Relaxed point defects in CdTe (F-43m)

Each is one defect in a periodic cell, named by the atoms that it adds and removes. Nearby atoms may have rearranged, and its site needn't be the most stable one. Unless it was free, the lattice is the bulk crystal's, which may come from another functional.

Na in place of one Cd atom (Cd26NaTe27, charge +1), relaxed in r2SCAN:
54
Lattice="9.8366 0 -9.8366 0 9.8366 -9.8366 9.8366 9.8366 0" pbc="T T T"
Te 10.802 11.674 -18.713
Te 14.63 14.593 -18.02
Te 17.828 17.79 -17.823
Cd 13.115 16.373 -16.393
Cd 16.36 19.644 -16.348
Te 11.49 14.594 -14.879
Te 11.361 8.201 -14.784
Te 8.168 11.515 -14.813
Te 14.752 17.976 -14.757
Te 14.768 11.478 -14.741
Te 18.017 14.62 -14.651
Cd 13.182 6.731 -13.161
Cd 9.924 16.229 -13.16
Cd 13.16 19.644 -13.152
Cd 9.784 9.936 -13.132
Cd 13.072 13.108 -13.071
Cd 16.395 16.382 -13.115
Cd 10.012 3.409 -13.031
Te 11.686 17.789 -11.682
Te 11.521 5.206 -11.51
Te 8.146 8.264 -11.527
Te 4.862 11.516 -11.51
Te 11.463 11.455 -11.459
Te 14.861 14.617 -11.493
Te 8.189 14.726 -11.485
Te 14.798 8.203 -11.346
Te 18.64 11.769 -10.863
Cd 12.991 3.365 -9.994
Na 9.705 18.88 -9.969
Cd 6.541 9.938 -9.891
Cd 13.155 16.244 -9.903
Cd 9.837 6.775 -9.835
Cd 13.138 9.938 -9.774
Cd 9.838 13.133 -9.834
Cd 6.64 3.411 -9.655
Cd 6.514 16.228 -9.747
Te 4.887 8.202 -8.315
Te 8.211 11.456 -8.209
Te 14.814 11.515 -8.157
Te 11.488 14.722 -8.187
Te 8.165 5.205 -8.148
Te 11.526 8.264 -8.146
Cd 9.685 3.363 -6.685
Cd 6.602 13.109 -6.6
Cd 3.307 3.305 -6.527
Cd 6.508 6.732 -6.494
Cd 9.896 9.938 -6.536
Cd 9.774 16.246 -6.519
Cd 3.54 9.499 -6.297
Te 4.921 4.996 -4.916
Te 8.325 8.203 -4.877
Te 11.514 11.516 -4.859
Cd 6.34 9.52 -3.496
Cd 6.539 3.303 -3.303

Na in place of one Cd atom (Cd63NaTe64, charge -1), relaxed in r2SCAN:
128
Lattice="-13.1155 0 13.1155 0 13.1155 13.1155 -13.1155 13.1155 0" pbc="T T T"
Cd -6.555 6.558 0.003
Cd -9.844 6.571 3.272
Te -4.918 4.918 4.92
Te -8.196 8.197 4.92
Te -11.472 11.474 4.909
Te -14.763 14.755 4.905
Cd -13.118 13.12 6.533
Cd -16.386 16.39 6.55
Cd -6.557 0.006 6.558
Cd -13.112 6.557 6.562
Cd -6.557 6.562 6.559
Cd -0.003 6.554 6.552
Cd -9.843 9.848 6.551
Cd -6.557 13.116 6.558
Te -8.196 4.918 8.197
Te -11.47 8.196 8.197
Te -4.917 8.196 8.198
Te -14.755 11.476 8.193
Te -8.196 11.47 8.198
Te -18.035 14.76 8.197
Te -11.477 14.752 8.193
Te -14.76 18.034 8.198
Cd -9.843 6.554 9.844
Cd -13.118 9.836 9.833
Cd -6.55 9.847 9.844
Cd -16.398 13.118 9.833
Cd -9.833 13.121 9.832
Cd -19.681 16.392 9.846
Cd -13.112 16.403 9.833
Cd -16.385 19.686 9.846
Te -11.472 4.906 11.471
Te -14.755 8.193 11.476
Te -8.196 8.196 11.472
Te -18.038 11.476 11.476
Te -11.474 11.474 11.475
Te -4.906 11.47 11.473
Te -21.323 14.76 11.475
Te -14.756 14.757 11.475
Te -8.191 14.751 11.478
Te -18.033 18.035 11.472
Te -11.475 18.039 11.477
Te -14.753 21.321 11.476
Cd -13.117 6.537 13.114
Cd -6.561 6.557 13.113
Cd -16.399 9.836 13.114
Cd -9.833 9.835 13.118
Cd -19.697 13.121 13.116
Cd -13.115 13.119 13.116
Cd -6.532 13.118 13.117
Cd -16.397 16.403 13.119
Cd -9.832 16.402 13.113
Cd -13.111 19.703 13.12
Cd -16.399 22.95 13.15
Na -13.115 26.191 13.108
Cd -22.96 16.397 13.155
Te -14.764 4.906 14.754
Te -18.035 8.196 14.761
Te -11.477 8.189 14.754
Te -21.322 11.475 14.763
Te -14.756 11.474 14.757
Te -8.192 11.475 14.756
Te -24.554 14.797 14.793
Te -18.037 14.753 14.755
Te -11.474 14.756 14.757
Te -4.908 14.757 14.758
Te -21.294 18.049 14.753
Te -14.752 18.038 14.757
Te -8.196 18.035 14.761
Te -18.056 21.285 14.754
Te -11.471 21.327 14.761
Te -14.818 24.527 14.818
Cd -16.387 6.554 16.387
Cd -19.679 9.849 16.39
Cd -13.113 9.835 16.399
Cd -16.398 13.121 16.4
Cd -9.832 13.116 16.399
Cd -22.959 13.163 16.39
Cd -26.202 16.392 16.384
Cd -19.68 16.399 16.398
Cd -13.118 16.4 16.401
Cd -6.55 16.391 16.386
Cd -22.952 19.666 16.396
Cd -16.397 19.682 16.398
Cd -19.668 22.949 16.396
Cd -13.151 22.953 16.405
Cd -16.403 26.196 16.398
Te -14.76 8.196 18.036
Te -18.032 11.47 18.037
Te -11.475 11.474 18.039
Te -14.751 14.748 18.042
Te -8.196 14.759 18.035
Te -24.597 18.045 18.048
Te -18.031 18.029 18.034
Te -11.47 18.035 18.035
Te -21.314 21.307 18.031
Te -21.294 14.749 18.052
Te -14.753 21.285 18.059
Te -18.058 24.586 18.057
Cd -16.384 9.849 19.684
Cd -13.113 13.115 19.702
Cd -22.952 16.397 19.663
Cd -16.396 16.396 19.682
Cd -9.844 16.391 19.681
Cd -19.674 19.673 19.674
Cd -22.947 22.951 19.677
Cd -16.397 22.95 19.669
Te -14.75 11.466 21.328
Te -18.049 14.747 21.296
Te -11.471 14.757 21.324
Te -21.314 18.025 21.313
Te -14.752 18.048 21.296
Te -24.586 21.278 21.284
Te -18.033 21.309 21.315
Te -21.289 24.588 21.29
Cd -19.665 16.395 22.948
Cd -16.396 19.668 22.95
Cd -26.186 22.94 22.944
Cd -22.943 26.203 22.948
Cd -16.388 13.151 22.954
Cd -13.152 16.393 22.957
Cd -22.944 19.679 22.95
Cd -19.678 22.951 22.95
Te -14.799 14.797 24.547
Te -24.523 24.522 24.522
Te -18.055 18.05 24.591
Te -21.288 21.287 24.593
Cd -16.394 16.394 26.188
Cd -22.942 22.955 26.2
